Relaxed structures: Fm-3m ThSe(100) on Cmcm LaRh(111)

6 cells of ThSe(100) on 3 of LaRh(111), with [03-1] along [3-1-2]; the film is strained by −0.9% and −2.8% in the plane and +1.0% along its normal. The learned potential PET-MAD placed the film on the substrate, for up to three pairs of terminations. DFT then relaxed up to 6 Å on each side of the interface, with the rest of the substrate held and the rest of the film rigid, and the same atoms of each slab alone.

The interface (30 La, 30 Rh, 24 Se and 24 Th atoms), relaxed in r2SCAN+rVV10:
108
Lattice="-7.0818 5.9303 0 -10.0264 -5.9303 0 0 0 38.4" pbc="T T F"
La -14.482 1.398 7.42
La -8.78 1.398 7.42
La -3.077 1.397 7.42
Rh -10.591 -4.016 7.707
Rh -11.97 1.914 7.707
Rh -6.267 1.914 7.707
La -11.532 -1.16 8.052
La -5.829 -1.16 8.052
La -7.208 4.77 8.052
Rh -14.451 -1.604 8.241
Rh -8.749 -1.604 8.241
Rh -3.046 -1.604 8.241
Rh -12.61 -3.311 9.931
Rh -6.907 -3.311 9.931
Rh -8.286 2.619 9.931
La -9.722 -3.757 10.271
La -11.101 2.174 10.271
La -5.398 2.174 10.271
La -13.93 -0.392 10.73
La -8.227 -0.392 10.73
La -2.524 -0.392 10.73
Rh -11.091 -0.903 10.903
Rh -5.389 -0.903 10.903
Rh -6.768 5.028 10.903
Rh -9.477 -2.528 12.709
Rh -10.856 3.402 12.709
Rh -5.153 3.402 12.709
La -12.328 -3.089 12.848
La -6.625 -3.089 12.848
La -8.004 2.841 12.848
La -9.477 -5.58 13.465
La -10.856 0.35 13.465
La -5.153 0.35 13.465
Rh -13.707 -0.211 13.604
Rh -8.004 -0.211 13.604
Rh -2.302 -0.211 13.604
Rh -12.243 -1.92 15.526
Rh -6.541 -1.831 15.534
La -9.388 -2.358 15.584
La -10.823 3.622 15.607
La -5.066 3.609 15.583
Rh -7.997 4.075 15.593
La -2.235 1.018 16.23
La -7.96 1.069 16.222
Rh -10.766 0.431 16.342
La -13.573 1.013 16.263
Rh -9.346 -5.492 16.351
Rh -5.07 0.569 16.467
La -12.078 -1.708 18.39
La -6.41 -1.511 18.419
La -7.95 4.302 18.39
Rh -14.755 -1.088 18.543
Rh -9.328 -1.263 18.602
La -9.167 -4.313 18.748
Rh -3.737 -0.853 18.698
La -10.754 1.787 18.836
La -5.107 2.003 18.796
Rh -8.136 1.213 19.175
Rh -13.376 1.416 19.352
Rh -2.004 1.077 19.659
Se -3.028 -1.652 21.081
Th -9.329 -1.618 21.35
Se -6.698 -0.384 21.42
Se -11.896 -3.107 21.468
Th -13.744 -0.762 21.528
Se -5.977 3.401 21.487
Se -8.229 -4.255 21.643
Se -11.089 0.559 21.621
Th -0.599 -0.023 21.824
Th -8.447 1.959 21.768
Th -5.55 -2.985 21.88
Th -4.182 0.941 21.895
Th -2.936 -1.404 24.394
Th -6.981 -0.431 24.434
Th -7.93 -4.377 24.534
Th -12.022 -3.404 24.468
Th -10.999 0.606 24.535
Th -6 3.563 24.469
Se -9.506 -1.913 24.724
Se -13.49 -0.923 24.753
Se -5.44 -2.861 24.905
Se -0.43 0.097 24.875
Se -4.503 1.068 24.896
Se -8.486 2.061 24.871
Se -7.96 -4.358 27.468
Se -11.991 -3.369 27.468
Se -2.946 -1.393 27.468
Se -6.978 -0.404 27.468
Se -11.01 0.584 27.468
Se -5.996 3.549 27.468
Th -5.454 -2.875 27.901
Th -9.486 -1.887 27.901
Th -13.517 -0.898 27.901
Th -0.441 0.09 27.901
Th -4.472 1.079 27.901
Th -8.504 2.067 27.901
Th -7.957 -4.38 30.361
Th -11.988 -3.391 30.361
Th -2.943 -1.415 30.361
Th -6.975 -0.426 30.361
Th -11.007 0.562 30.361
Th -5.994 3.527 30.361
Se -5.45 -2.896 31.032
Se -9.482 -1.908 31.032
Se -13.514 -0.92 31.032
Se -0.437 0.069 31.032
Se -4.469 1.057 31.032
Se -8.5 2.046 31.032

The strained slab of Fm-3m ThSe(100) alone (24 Se and 24 Th atoms), relaxed in r2SCAN+rVV10:
48
Lattice="-7.0818 5.9303 0 -10.0264 -5.9303 0 0 0 23.04" pbc="T T F"
Se -7.702 -4.299 6.654
Se -11.733 -3.31 6.654
Se -2.688 -1.334 6.654
Se -6.72 -0.345 6.654
Se -10.752 0.643 6.654
Se -5.738 3.608 6.654
Th -5.195 -2.816 7.365
Th -9.227 -1.828 7.365
Th -13.258 -0.84 7.365
Th -0.182 0.149 7.365
Th -4.213 1.137 7.365
Th -8.245 2.126 7.365
Th -7.701 -4.298 9.831
Th -11.733 -3.31 9.831
Th -2.688 -1.333 9.831
Th -6.72 -0.345 9.831
Th -10.752 0.644 9.831
Th -5.738 3.609 9.831
Se -5.195 -2.815 10.307
Se -9.226 -1.827 10.307
Se -13.258 -0.839 10.307
Se -0.182 0.15 10.307
Se -4.213 1.138 10.307
Se -8.245 2.127 10.307
Se -7.699 -4.295 12.873
Se -11.731 -3.307 12.873
Se -2.686 -1.33 12.873
Se -6.718 -0.341 12.873
Se -10.75 0.647 12.873
Se -5.736 3.612 12.873
Th -10.207 -5.777 13.306
Th -5.194 -2.812 13.306
Th -9.226 -1.823 13.306
Th -13.257 -0.835 13.306
Th -4.212 1.142 13.306
Th -8.244 2.13 13.306
Th -7.697 -4.317 15.767
Th -11.728 -3.328 15.767
Th -2.683 -1.352 15.767
Th -6.715 -0.363 15.767
Th -10.747 0.625 15.767
Th -5.734 3.59 15.767
Se -5.19 -2.833 16.438
Se -9.222 -1.845 16.438
Se -13.254 -0.857 16.438
Se -0.177 0.132 16.438
Se -4.209 1.12 16.438
Se -8.24 2.109 16.438
